Relaxed structures from a DFT study of one Ar atom in fluorosilicate glass (SiOF) with 7% F (modelled as Si36F8O68)

They can include metastable forms, forms that only their symmetry keeps from distorting, and reference structures, such as a clean host or a free molecule. Many lattices were held, and may come from another functional. Learned potentials proposed many of the starting structures, and made any amorphous part.

A cell of the film with one added Ar (1 Ar, 8 F, 68 O and 36 Si atoms), relaxed in r2SCAN+rVV10:
113
Lattice="11.8931 -0.1358 -0.2051 -0.1372 11.8298 0.1637 -0.206 0.1629 12.0272" pbc="T T T"
F 10.112 0.414 0.031
O 5.886 3.307 0.027
O 11.087 3.762 0.216
F 3.352 -0.027 0.637
Si 0.646 3.236 0.673
O 7.147 8.012 0.819
O 0.495 1.636 0.851
O 6.109 5.611 1.286
O 2.323 7.051 1.32
Si 5.588 4.08 1.413
O 4.001 4.037 1.763
Si 6.579 7.008 1.945
O 1.311 3.93 1.951
Ar 7.75 11.189 2.176
Si 3.365 11.463 2.331
O 4.271 10.134 2.466
O 6.419 3.337 2.583
O 5.288 7.695 2.621
Si 2.702 4.106 2.744
F 9.834 2.103 2.842
O 4.206 0.897 2.891
Si 2.088 6.981 2.914
O 1.909 11.198 2.948
O 11.605 0.301 3.095
O 7.725 6.748 3.061
O 0.513 7.157 3.23
Si 4.395 8.796 3.372
O 2.645 5.558 3.455
O -0.165 9.689 3.546
O 2.925 8.173 3.635
O 2.737 2.906 3.828
Si 10.529 1.168 3.909
Si 11.575 8.064 3.939
Si 0.587 11.076 3.851
O 10.023 7.649 3.982
Si 6.541 3.006 4.148
Si 3.836 1.78 4.208
O 7.56 1.799 4.393
Si 8.483 7.372 4.351
O 9.477 0.163 4.638
O 5.121 2.565 4.756
O 7.738 8.742 4.765
O 5.088 9.163 4.786
O 7.037 4.313 4.936
O 11.223 2.098 5.009
O 6.801 11.126 5.132
Si 7.992 0.491 5.202
O 3.315 0.783 5.342
Si 6.517 9.569 5.401
O 0.961 11.225 5.426
O 8.404 6.382 5.634
O 0.373 8.206 5.596
F 9.51 4.054 5.723
Si 8.152 4.83 5.967
Si 2.05 0.305 6.217
O 0.564 4.129 6.519
Si 0.049 2.597 6.601
O 8.02 0.783 6.787
O 1.311 1.611 6.79
F 6.442 9.293 6.957
Si 0.23 8.113 7.186
O 10.732 8.711 7.399
O 7.719 4.495 7.474
O 2.684 5.434 7.476
Si 1.076 5.176 7.624
O 0.243 6.551 7.566
O 2.473 11.267 7.598
O 10.965 2.276 7.663
F 11.307 11.199 7.763
O 1.458 8.838 7.943
O 5.192 4.723 8.145
Si 8.254 0.088 8.218
O 8.881 10.484 8.193
Si 10.406 9.991 8.316
Si 3.857 5.503 8.6
Si 2.293 10.057 8.622
Si 6.695 4.569 8.717
F 9.397 6.743 8.709
O 4.263 7.028 8.875
O 3.758 9.544 9.034
O 9.146 1.076 9.118
O 0.833 4.526 9.094
Si 10.43 2.055 9.151
O 6.722 11.696 9.158
O 6.78 3.248 9.645
O 7.127 5.857 9.615
O 9.986 3.471 9.795
O 10.848 9.736 9.845
Si 4.221 8.267 9.898
O 3.277 4.854 9.98
Si 8.517 6.591 10.014
O 1.504 10.527 9.954
O 11.493 1.32 10.143
Si 1.716 4.791 10.422
O 5.662 8.488 10.54
O 8.237 8.061 10.594
Si 6.393 11.636 10.741
Si 0.312 10.054 10.931
F 4.847 11.359 10.906
O 9.336 5.686 11.068
O 1.256 6.199 11.076
O 3.175 7.998 11.101
Si 6.901 2.815 11.212
Si 9.63 4.102 11.248
O 6.851 1.204 11.305
Si 7.006 8.788 11.358
O 7.209 10.395 11.395
O 1.451 3.607 11.456
Si 11.433 0.683 11.637
O 0.68 8.677 11.679
O 8.303 3.367 11.817
Si 1.807 7.529 11.804
O 0.051 11.183 12.053

A cell of the film with one added Ar (1 Ar, 8 F, 68 O and 36 Si atoms), relaxed in r2SCAN+rVV10:
113
Lattice="11.8931 -0.1358 -0.2051 -0.1372 11.8298 0.1637 -0.206 0.1629 12.0272" pbc="T T T"
F 10.084 0.36 0.016
O 5.881 3.293 0.03
O 11.095 3.79 0.188
Si 0.634 3.231 0.671
O 0.443 1.636 0.831
O 7.086 7.985 0.815
F 3.158 11.768 0.818
Ar 10.014 8.912 1.05
O 6.106 5.584 1.304
O 2.35 7.034 1.325
Si 5.574 4.059 1.416
O 3.984 4.026 1.755
O 1.295 3.89 1.971
Si 6.57 6.982 1.958
Si 3.355 11.422 2.341
O 4.27 10.094 2.442
O 6.397 3.311 2.588
Si 2.694 4.086 2.748
O 5.285 7.651 2.661
F 9.893 2.111 2.793
O 4.199 0.862 2.89
Si 2.086 6.967 2.915
O 1.926 11.132 3.006
O 11.658 0.306 3.107
O 7.747 6.746 3.05
O 0.51 7.167 3.208
Si 4.389 8.773 3.375
O 2.624 5.538 3.458
O 2.922 8.151 3.65
O -0.172 9.683 3.652
O 2.765 2.893 3.837
Si 10.564 1.185 3.883
Si 0.6 11.063 3.908
O 10.036 7.611 4.038
Si 11.586 8.032 3.977
Si 3.848 1.75 4.209
Si 6.543 3.013 4.157
O 7.635 1.876 4.423
Si 8.479 7.374 4.354
O 9.497 0.175 4.582
O 7.741 8.759 4.728
O 5.15 2.499 4.768
O 5.085 9.179 4.778
O 6.979 4.35 4.934
O 6.814 11.167 4.875
O 11.231 2.123 4.994
Si 8.004 0.489 5.127
O 3.316 0.767 5.348
Si 6.531 9.641 5.306
O 0.955 11.233 5.484
O 8.349 6.405 5.65
O 0.416 8.109 5.616
F 9.47 4.081 5.677
Si 8.113 4.846 5.958
Si 2.054 0.33 6.246
O 0.542 4.167 6.527
Si 0.048 2.625 6.59
O 7.957 0.626 6.731
O 1.323 1.655 6.784
F 6.498 9.524 6.884
Si 0.255 8.106 7.207
O 10.759 8.728 7.378
O 7.711 4.484 7.468
O 2.682 5.43 7.489
O 10.957 2.289 7.643
O 2.48 11.315 7.64
Si 1.076 5.179 7.655
O 0.257 6.564 7.662
F 11.305 11.213 7.799
O 1.478 8.867 7.934
O 5.19 4.72 8.142
Si 8.231 0.034 8.2
O 8.896 10.448 8.242
Si 10.427 9.98 8.331
Si 3.861 5.503 8.606
Si 2.309 10.077 8.63
Si 6.693 4.566 8.716
F 9.368 6.789 8.686
O 4.269 7.03 8.871
O 9.102 1.098 9.035
O 3.773 9.552 9.026
Si 10.396 2.056 9.12
O 0.849 4.495 9.112
O 6.727 11.65 9.191
O 6.776 3.249 9.648
O 7.124 5.859 9.607
O 9.963 3.47 9.778
O 10.886 9.691 9.849
Si 4.228 8.274 9.889
O 3.291 4.855 9.992
Si 8.506 6.611 10
O 1.531 10.526 9.972
O 11.438 1.304 10.122
Si 1.732 4.781 10.438
O 5.669 8.52 10.517
O 8.216 8.072 10.597
Si 6.404 11.635 10.777
Si 0.339 10.047 10.942
F 4.851 11.387 10.943
O 9.347 5.706 11.036
O 1.27 6.194 11.081
O 3.195 7.992 11.1
Si 6.909 2.821 11.215
Si 9.631 4.122 11.227
O 6.885 1.211 11.314
Si 6.991 8.795 11.374
O 1.47 3.6 11.478
O 7.197 10.401 11.477
Si 11.4 0.671 11.618
O 0.716 8.68 11.704
O 8.303 3.4 11.814
Si 1.832 7.52 11.81
O 0.062 11.193 12.04

A cell of the film with one added Ar (1 Ar, 8 F, 68 O and 36 Si atoms), relaxed in r2SCAN+rVV10:
113
Lattice="11.8931 -0.1358 -0.2051 -0.1372 11.8298 0.1637 -0.206 0.1629 12.0272" pbc="T T T"
F 10.104 0.397 -0.001
O 5.895 3.262 0.021
O 11.105 3.738 0.175
Si 0.661 3.209 0.64
O 0.501 1.609 0.789
O 7.181 7.969 0.825
F 3.19 11.794 0.75
O 6.13 5.571 1.266
O 2.329 6.984 1.298
Si 5.596 4.047 1.399
O 4.008 4.015 1.742
O 1.319 3.871 1.939
Si 6.592 6.964 1.936
Si 3.359 11.421 2.271
O 4.258 10.082 2.371
O 6.418 3.313 2.581
O 5.286 7.649 2.587
Si 2.712 4.066 2.728
O 4.207 0.843 2.847
F 9.885 2.104 2.779
Si 2.083 6.937 2.892
O 1.914 11.138 2.903
O 11.64 0.288 3.045
O 7.723 6.709 3.068
O 0.51 7.125 3.209
Si 4.386 8.764 3.307
O 11.713 9.521 3.306
O 2.635 5.516 3.444
O 2.923 8.138 3.595
O 2.776 2.867 3.812
Si 0.589 11.038 3.805
Si 10.563 1.162 3.85
Si 11.576 8.036 3.921
O 10.025 7.616 3.99
Si 6.553 2.995 4.147
Si 3.857 1.717 4.175
O 7.644 1.857 4.411
Si 8.481 7.349 4.351
O 9.502 0.15 4.555
O 5.157 2.465 4.741
O 7.733 8.723 4.747
O 5.082 9.171 4.709
O 6.821 11.145 4.829
O 6.985 4.324 4.941
O 11.248 2.085 4.964
Si 8.009 0.462 5.101
O 3.322 0.718 5.301
Si 6.516 9.627 5.272
O 0.958 11.179 5.382
O 8.392 6.369 5.641
O 0.396 8.192 5.569
F 9.479 4.033 5.681
Si 8.129 4.815 5.957
Si 2.054 0.246 6.174
O 0.627 4.086 6.486
Si 0.079 2.564 6.559
O 7.953 0.58 6.707
O 1.319 1.552 6.751
F 6.437 9.534 6.85
Si 0.25 8.071 7.158
O 10.753 8.666 7.374
O 7.719 4.462 7.467
O 2.71 5.442 7.467
O 0.248 6.503 7.512
O 2.471 11.196 7.548
O 10.986 2.265 7.616
Si 1.108 5.145 7.593
F 11.294 11.155 7.759
O 1.479 8.773 7.941
O 5.195 4.694 8.146
O 8.885 10.396 8.213
Si 10.416 9.928 8.31
Si 8.1 11.821 8.339
Si 3.881 5.512 8.594
Si 2.302 10.011 8.602
Si 6.699 4.536 8.714
F 9.375 6.733 8.669
O 4.328 7.03 8.858
O 9.13 1.049 8.995
O 3.77 9.528 9.04
Si 10.418 2.015 9.088
O 0.86 4.499 9.064
O 6.74 11.62 9.184
Ar 3.5 1.745 9.459
O 6.784 3.211 9.636
O 7.132 5.823 9.613
O 9.975 3.421 9.76
O 10.871 9.658 9.832
Si 4.253 8.256 9.899
O 1.507 10.502 9.923
O 3.285 4.901 9.983
Si 8.524 6.566 9.991
O 11.468 1.269 10.086
Si 1.721 4.794 10.401
O 8.25 8.03 10.588
O 5.685 8.504 10.556
Si 6.445 11.59 10.776
Si 0.329 10.024 10.914
O 9.369 5.657 11.019
O 1.228 6.197 11.042
F 4.907 11.286 10.981
O 3.2 7.948 11.088
Si 6.918 2.786 11.203
Si 9.644 4.073 11.21
O 6.893 1.176 11.306
O 1.474 3.605 11.435
Si 7.04 8.767 11.374
O 7.275 10.37 11.457
Si 11.422 0.657 11.591
O 0.724 8.674 11.693
O 8.314 3.36 11.799
Si 1.823 7.499 11.788
O 0.043 11.16 12.02

A cell of the film with one added Ar (1 Ar, 8 F, 68 O and 36 Si atoms), relaxed in r2SCAN+rVV10:
113
Lattice="11.8931 -0.1358 -0.2051 -0.1372 11.8298 0.1637 -0.206 0.1629 12.0272" pbc="T T T"
F 10.066 0.396 0.017
O 5.879 3.336 0.04
O 11.081 3.826 0.246
F 3.294 0.146 0.639
Si 0.618 3.254 0.71
O 0.423 1.658 0.849
O 7.192 8.031 0.854
O 6.1 5.646 1.285
O 2.283 7.02 1.312
Si 5.575 4.118 1.42
O 3.987 4.085 1.771
O 1.301 3.889 2.009
Si 6.576 7.034 1.957
O 4.226 10.162 2.307
Si 3.352 11.523 2.298
O 6.406 3.383 2.593
O 5.273 7.744 2.587
F 9.904 2.144 2.809
Si 2.701 4.128 2.772
O 4.223 0.903 2.921
Si 2.051 7.005 2.906
O 1.925 11.211 2.954
O 11.675 0.359 3.124
O 7.693 6.756 3.097
O 0.478 7.199 3.223
Si 4.356 8.865 3.273
O 2.602 5.588 3.469
O 2.9 8.222 3.573
O -0.165 9.733 3.587
Si 10.574 1.222 3.902
O 2.81 2.95 3.875
Si 0.617 11.104 3.877
O 9.987 7.719 3.993
Si 11.55 8.099 3.953
Si 6.591 3.044 4.149
Si 3.887 1.798 4.241
O 7.664 1.882 4.372
Si 8.453 7.409 4.372
O 9.524 0.197 4.607
O 5.029 9.333 4.666
O 5.2 2.545 4.784
O 7.664 8.757 4.77
O 7.099 4.346 4.931
O 6.836 11.203 4.867
O 11.227 2.165 5.016
Si 8.022 0.519 5.125
Si 6.468 9.695 5.279
O 3.351 0.821 5.385
O 1.01 11.237 5.449
Ar 4.928 6.409 5.595
O 0.357 8.189 5.606
O 8.413 6.431 5.666
F 9.549 4.125 5.811
Si 8.169 4.878 5.998
Si 2.077 0.337 6.243
O 0.595 4.171 6.531
Si 0.064 2.642 6.608
O 7.945 0.686 6.728
O 1.313 1.64 6.789
F 6.35 9.573 6.853
Si 0.233 8.132 7.199
O 10.739 8.739 7.408
O 7.686 4.538 7.488
O 2.685 5.472 7.546
O 0.248 6.579 7.617
O 2.485 11.311 7.641
O 10.98 2.332 7.67
Si 1.079 5.202 7.663
F 11.291 11.229 7.778
O 1.47 8.873 7.927
Si 8.225 0.082 8.194
O 5.169 4.709 8.225
O 8.873 10.486 8.212
Si 10.402 10.012 8.328
Si 2.298 10.079 8.637
Si 3.855 5.522 8.674
F 9.366 6.792 8.709
Si 6.689 4.592 8.753
O 4.295 7.039 8.944
O 9.113 1.13 9.031
Si 10.407 2.085 9.139
O 0.825 4.519 9.116
O 3.759 9.557 9.058
O 6.729 11.701 9.199
O 7.114 5.889 9.641
O 6.812 3.27 9.674
O 9.973 3.487 9.824
Si 4.219 8.295 9.945
O 10.84 9.752 9.857
O 3.256 4.881 10.047
Si 8.503 6.634 10.025
O 1.499 10.528 9.97
O 11.444 1.318 10.134
Si 1.687 4.81 10.453
O 8.22 8.106 10.6
O 5.644 8.544 10.615
Si 6.41 11.67 10.786
Si 0.3 10.074 10.947
F 4.859 11.407 10.952
O 9.338 5.728 11.065
O 1.206 6.233 11.057
O 3.147 8.022 11.123
Si 6.912 2.85 11.244
O 6.878 1.24 11.341
Si 9.627 4.146 11.268
Si 7.011 8.831 11.402
O 1.428 3.638 11.501
O 7.214 10.437 11.475
Si 11.386 0.694 11.632
O 0.655 8.702 11.709
Si 1.772 7.544 11.807
O 8.302 3.423 11.857
O 0.038 11.21 12.059

A cell of the film (8 F, 68 O and 36 Si atoms), relaxed in r2SCAN+rVV10:
112
Lattice="11.8931 -0.1358 -0.2051 -0.1372 11.8298 0.1637 -0.206 0.1629 12.0272" pbc="T T T"
F 10.079 0.41 0.014
O 5.89 3.293 0.057
O 11.107 3.768 0.19
Si 0.652 3.217 0.66
O 0.475 1.619 0.813
F 3.154 11.766 0.79
O 7.128 8.029 0.875
O 6.111 5.61 1.28
O 2.333 7.018 1.333
Si 5.583 4.084 1.429
O 3.994 4.048 1.772
O 1.31 3.878 1.96
Si 6.568 6.994 1.973
Si 3.341 11.42 2.315
O 4.25 10.089 2.423
O 6.407 3.367 2.618
O 5.266 7.65 2.658
F 9.889 2.126 2.796
Si 2.696 4.086 2.755
O 4.185 0.859 2.867
Si 2.068 6.962 2.923
O 1.907 11.133 2.967
O 11.653 0.321 3.096
O 7.714 6.723 3.087
O 0.49 7.162 3.207
Si 4.37 8.776 3.366
O 11.684 9.554 3.37
O 2.602 5.534 3.473
O 2.905 8.151 3.649
O 2.767 2.888 3.839
Si 10.562 1.196 3.88
Si 11.56 8.052 3.946
Si 0.58 11.058 3.868
O 10.011 7.629 4.013
Si 3.844 1.734 4.197
Si 6.54 3.021 4.177
O 7.634 1.88 4.417
Si 8.466 7.368 4.371
O 9.499 0.183 4.58
O 5.147 2.476 4.762
O 7.718 8.743 4.759
O 5.068 9.194 4.765
O 6.817 11.167 4.853
O 11.234 2.13 4.991
O 6.965 4.337 4.996
Si 8.001 0.49 5.118
O 3.309 0.737 5.325
Si 6.512 9.651 5.303
O 0.948 11.199 5.447
O 0.397 8.169 5.585
F 9.47 4.062 5.694
O 8.374 6.395 5.665
Si 8.123 4.841 5.988
Si 2.046 0.289 6.219
O 0.601 4.141 6.514
Si 0.069 2.613 6.583
O 7.943 0.618 6.723
O 1.319 1.611 6.767
F 6.457 9.56 6.882
Si 0.253 8.107 7.177
O 10.756 8.717 7.366
O 7.743 4.502 7.509
O 2.704 5.464 7.493
O 10.981 2.299 7.642
Si 1.099 5.182 7.632
O 0.253 6.55 7.583
O 2.468 11.275 7.618
F 11.3 11.197 7.801
O 1.48 8.835 7.932
O 5.212 4.751 8.149
Si 8.232 0.027 8.19
O 8.887 10.435 8.225
Si 10.416 9.962 8.323
Si 3.878 5.524 8.617
Si 2.297 10.055 8.632
Si 6.707 4.589 8.742
F 9.364 6.835 8.712
O 4.289 7.045 8.913
O 9.118 1.089 9.011
Si 10.409 2.048 9.111
O 0.858 4.519 9.096
O 3.764 9.555 9.059
O 6.738 11.652 9.2
O 7.135 5.877 9.642
O 6.771 3.267 9.668
O 9.969 3.454 9.782
O 10.861 9.663 9.842
Si 4.237 8.288 9.931
O 3.3 4.854 9.988
Si 8.521 6.625 10.033
O 1.499 10.506 9.964
O 11.45 1.289 10.11
Si 1.738 4.788 10.427
O 5.675 8.534 10.574
O 8.237 8.074 10.664
Si 6.423 11.644 10.788
Si 0.309 10.026 10.94
O 9.38 5.7 11.036
F 4.872 11.388 10.957
O 1.276 6.198 11.074
O 3.193 8.006 11.133
Si 6.914 2.833 11.231
Si 9.644 4.113 11.229
O 6.898 1.222 11.32
Si 7.008 8.812 11.419
O 1.474 3.6 11.459
O 7.223 10.418 11.493
Si 11.398 0.667 11.61
O 0.696 8.669 11.714
O 8.309 3.414 11.824
Si 1.823 7.52 11.821
O 0.011 11.166 12.04

A cell of the film with one added Ar (1 Ar, 8 F, 68 O and 36 Si atoms), relaxed in r2SCAN+rVV10:
113
Lattice="12.0532 0.0236 -0.2607 0.0233 12.0602 -0.1696 -0.2632 -0.1715 11.6149" pbc="T T T"
O 5.671 3.72 -0.174
Si 4.09 11.296 -0.073
O 10.875 2.603 0.111
O 3.193 7.334 0.063
O 8.949 0.845 0.455
O 11.084 8.498 0.463
O 5.585 11.067 0.527
O 7.089 7.16 0.644
O 3.509 2.58 0.91
Si 4.672 3.708 1.083
O 3.136 0.024 1.155
Si 9.873 1.936 1.209
O 3.989 5.136 1.254
Si 3.341 6.585 1.477
Si 2.935 1.433 1.905
O 8.859 3.004 1.867
Si 10.668 8.42 2.019
Si 6.078 11.255 2.045
O 1.85 6.51 2.069
Si 7.853 7.04 2.065
O 1.382 1.639 2.243
O 8.384 5.528 2.23
O 9.106 8.049 2.152
F 7.447 10.496 2.232
O 10.806 1.277 2.333
O 5.523 3.301 2.414
O 4.293 7.348 2.547
O 6.269 0.752 2.577
O 11.547 7.264 2.737
O 10.972 9.873 2.662
Si 8.886 4.198 2.954
O 4.924 10.613 2.958
Si 0.204 1.331 3.301
O 3.829 1.493 3.278
Si 5.398 1.932 3.282
O 6.816 7.34 3.263
Si 0.925 6.593 3.377
O 10.395 4.352 3.48
Si 5.305 7.331 3.813
O 0.442 11.93 3.781
O 0.796 5.084 3.934
Si 11.502 10.731 3.924
O 7.956 3.844 4.232
O 2.711 9.819 4.227
Si 11.759 4.09 4.283
Si 4.304 10.068 4.328
O 0.183 2.532 4.391
O 1.618 7.478 4.538
O 5.026 8.665 4.686
O 10.235 11.373 4.689
O 6.009 2.165 4.76
O 5.058 6.082 4.827
O 8.561 1.373 4.963
Si 7.52 2.597 5.145
Si 1.689 8.965 5.165
O 0.262 9.709 5.156
F 7.429 10.05 5.536
O 4.565 11.148 5.488
Si 9.579 0.437 5.803
O 11.566 4.452 5.85
F 11.359 7.043 6.063
F 10.71 1.361 6.411
Si 4.793 5.888 6.413
F 7.536 3.006 6.67
O 3.684 4.706 6.651
O 2.192 8.873 6.694
Si 11.888 5.731 6.778
O 8.838 11.787 6.857
Si 7.647 10.709 6.964
O 4.205 7.225 7.086
Si 4.743 11.186 7.085
O 6.158 5.514 7.177
O 1.42 5.902 7.29
O 6.304 11.494 7.396
Si 3.408 8.484 7.683
O 3.765 0.291 7.823
Si 2.53 4.83 7.774
O 4.404 9.759 7.764
O 8.037 9.529 7.992
O 1.736 3.465 8.11
O 8.525 5.545 8.232
O 11.164 5.553 8.188
Ar 0.177 11.006 8.312
Si 6.956 5.32 8.562
F 3.245 5.313 9.111
Si 9.863 5.515 9.129
O 6.683 3.853 9.175
O 2.898 8.139 9.173
Si 3.612 0.978 9.275
O 4.536 2.304 9.31
O 11.723 2.435 9.257
Si 1.238 2.734 9.468
O 2.077 1.373 9.593
Si 8.419 9.741 9.559
O 9.28 1.556 9.655
O 6.551 6.403 9.683
O 9.984 9.415 9.81
O 8.062 11.278 9.866
O 9.857 4.155 9.979
Si 10.383 2.644 10.131
Si 5.869 2.811 10.081
O 9.932 6.776 10.139
F 0.126 8.053 10.163
O 4.066 -0.095 10.371
O 6.771 1.513 10.42
Si 8.175 0.733 10.527
Si 10.716 8.146 10.496
O 7.597 8.731 10.488
F 1.537 3.718 10.678
O 5.075 8.245 10.691
Si 3.469 8.295 10.678
Si 6.521 7.572 10.784
O 3.054 9.753 11.238

A cell of the film with one added Ar (1 Ar, 8 F, 68 O and 36 Si atoms), relaxed in r2SCAN+rVV10:
113
Lattice="12.0532 0.0236 -0.2607 0.0233 12.0602 -0.1696 -0.2632 -0.1715 11.6149" pbc="T T T"
O 5.698 3.7 -0.16
Si 4.104 11.3 -0.058
O 10.848 2.624 0.109
O 3.208 7.334 0.061
O 11.057 8.509 0.443
O 8.94 0.843 0.452
O 5.607 11.077 0.526
O 7.079 7.175 0.656
O 3.527 2.586 0.928
Si 4.695 3.708 1.094
O 3.168 0.031 1.184
Si 9.861 1.937 1.206
O 4.02 5.142 1.25
Si 3.36 6.585 1.476
Si 2.954 1.441 1.926
O 8.84 2.991 1.879
Si 10.669 8.419 2.004
Si 6.09 11.257 2.049
O 1.871 6.501 2.071
Si 7.851 7.041 2.071
O 8.373 5.524 2.22
O 9.11 8.043 2.161
F 7.459 10.499 2.241
O 10.811 1.282 2.319
O 1.398 1.646 2.252
O 5.542 3.306 2.431
O 4.305 7.354 2.546
O 6.276 0.753 2.59
O 10.983 9.871 2.645
O 11.562 7.265 2.708
Si 8.885 4.199 2.948
O 4.932 10.608 2.953
Si 0.205 1.335 3.293
O 3.845 1.507 3.302
Si 5.416 1.938 3.3
O 6.823 7.338 3.279
O 10.404 4.36 3.445
Si 0.935 6.596 3.371
Si 5.308 7.334 3.82
O 0.44 11.933 3.773
O 0.8 5.09 3.936
Si 11.501 10.732 3.91
O 7.975 3.86 4.245
O 2.712 9.825 4.223
Si 11.755 4.095 4.268
Si 4.306 10.072 4.323
O 0.176 2.535 4.384
O 1.615 7.488 4.535
O 5.025 8.669 4.69
O 10.224 11.368 4.663
O 6.037 2.168 4.773
O 5.05 6.086 4.833
O 8.598 1.398 4.986
Si 7.545 2.613 5.16
Si 1.687 8.974 5.164
O 0.259 9.719 5.152
F 7.422 10.051 5.517
O 4.565 11.158 5.479
Si 9.598 0.426 5.804
O 11.543 4.452 5.833
F 11.34 7.042 6.043
F 10.755 1.304 6.428
Si 4.775 5.891 6.417
F 7.553 3.027 6.684
O 3.665 4.709 6.65
O 2.185 8.89 6.696
Si 11.867 5.731 6.762
O 8.848 11.766 6.848
Si 7.644 10.703 6.947
O 4.185 7.228 7.088
Si 4.748 11.193 7.075
O 6.134 5.514 7.189
O 1.397 5.902 7.278
O 6.311 11.503 7.379
Si 3.403 8.497 7.683
O 3.777 0.296 7.823
Si 2.508 4.834 7.77
O 4.412 9.764 7.751
O 8.01 9.517 7.975
O 1.722 3.467 8.111
O 8.503 5.554 8.226
O 11.141 5.553 8.17
Si 6.938 5.313 8.568
F 3.216 5.328 9.106
Si 9.845 5.507 9.115
O 6.674 3.841 9.172
O 2.898 8.166 9.179
Si 3.605 0.973 9.276
O 4.519 2.305 9.331
O 11.716 2.434 9.262
Si 1.232 2.723 9.464
Si 8.418 9.721 9.536
O 2.061 1.353 9.567
O 9.28 1.537 9.65
O 6.536 6.384 9.703
O 9.986 9.379 9.749
O 8.076 11.257 9.864
O 9.83 4.14 9.95
Si 10.37 2.638 10.126
Si 5.869 2.796 10.083
O 9.929 6.753 10.142
F 0.128 8.027 10.167
O 4.053 -0.099 10.377
O 6.767 1.489 10.398
Si 8.175 0.715 10.521
Si 10.71 8.129 10.478
O 7.61 8.711 10.478
F 1.549 3.689 10.684
Si 3.475 8.305 10.683
O 5.082 8.259 10.682
Si 6.52 7.569 10.788
O 3.065 9.755 11.267
Ar -0.043 11.438 11.328

A cell of the film with one added Ar (1 Ar, 8 F, 68 O and 36 Si atoms), relaxed in r2SCAN+rVV10:
113
Lattice="12.0532 0.0236 -0.2607 0.0233 12.0602 -0.1696 -0.2632 -0.1715 11.6149" pbc="T T T"
Si 4.059 11.284 -0.03
O 10.825 2.639 0.097
O 3.249 7.307 0.058
O 8.869 0.898 0.417
O 11.062 8.494 0.463
O 7.059 7.237 0.65
O 5.559 11.043 0.551
O 3.542 2.553 0.931
Si 4.701 3.686 1.096
O 3.099 -0.006 1.207
Si 9.854 1.92 1.186
O 4.019 5.113 1.293
Si 3.376 6.571 1.482
Si 2.961 1.42 1.94
O 8.919 2.969 1.97
Si 10.669 8.408 2.023
Si 6.106 11.221 2.05
O 8.281 5.487 2.144
O 1.884 6.509 2.071
Si 7.83 7.034 2.056
O 10.834 1.14 2.185
O 9.121 7.991 2.175
F 7.463 10.431 2.191
O 1.424 1.68 2.312
O 5.584 3.267 2.404
O 4.317 7.353 2.547
O 6.345 0.713 2.573
O 11.587 7.28 2.729
O 10.953 9.867 2.662
Si 8.862 4.24 2.959
O 4.968 10.609 2.999
Si 0.164 1.319 3.252
O 3.909 1.455 3.273
Si 5.473 1.897 3.271
O 6.826 7.323 3.286
Si 0.954 6.596 3.376
O 10.344 4.567 3.486
Si 5.31 7.318 3.826
O 0.428 11.941 3.775
O 0.802 5.08 3.917
Si 11.497 10.732 3.913
Si 11.697 4.144 4.242
O 2.729 9.82 4.226
O -0.046 2.557 4.276
O 7.951 3.894 4.254
Si 4.323 10.057 4.352
O 1.639 7.478 4.547
O 5.034 8.647 4.709
O 10.232 11.376 4.682
O 6.079 2.127 4.752
O 5.032 6.062 4.825
O 8.671 1.46 4.995
O 0.271 9.717 5.141
Si 7.564 2.627 5.161
Si 1.699 8.973 5.164
F 7.473 10.055 5.514
O 4.573 11.124 5.526
Si 9.635 0.454 5.817
Ar 2.341 1.639 5.827
O 11.571 4.447 5.829
F 11.359 7.037 6.015
Si 4.765 5.876 6.412
F 10.814 1.293 6.453
F 7.532 3.033 6.686
O 3.67 4.685 6.679
O 2.192 8.911 6.7
Si 11.882 5.734 6.752
O 8.854 11.812 6.849
Si 7.692 10.704 6.946
O 4.146 7.202 7.074
Si 4.781 11.141 7.12
O 6.138 5.545 7.177
O 1.409 5.917 7.281
O 6.342 11.456 7.404
Si 3.394 8.476 7.689
Si 2.513 4.853 7.798
O 4.443 9.708 7.784
O 3.82 0.228 7.897
O 8.104 9.525 7.966
O 1.7 3.514 8.165
O 8.501 5.56 8.217
O 11.139 5.572 8.153
Si 6.934 5.339 8.56
F 3.229 5.349 9.129
Si 9.845 5.545 9.102
O 6.635 3.869 9.153
O 2.877 8.14 9.179
Si 3.588 0.967 9.304
O 4.465 2.328 9.322
O 11.697 2.453 9.264
O 2.03 1.336 9.533
Si 1.217 2.72 9.486
Si 8.45 9.757 9.539
O 9.242 1.6 9.626
O 6.551 6.413 9.699
O 10.015 9.449 9.814
O 8.077 11.293 9.829
O 9.841 4.193 9.964
Si 10.348 2.678 10.118
Si 5.828 2.818 10.053
O 9.923 6.811 10.104
F 0.141 8.052 10.187
O 6.719 1.499 10.333
O 4.028 -0.055 10.45
Si 8.138 0.757 10.478
Si 10.722 8.162 10.494
O 7.613 8.751 10.46
O 5.079 8.291 10.645
F 1.547 3.637 10.74
Si 3.472 8.295 10.674
Si 6.521 7.611 10.771
O 3.033 9.741 11.252
O 5.416 3.539 11.437
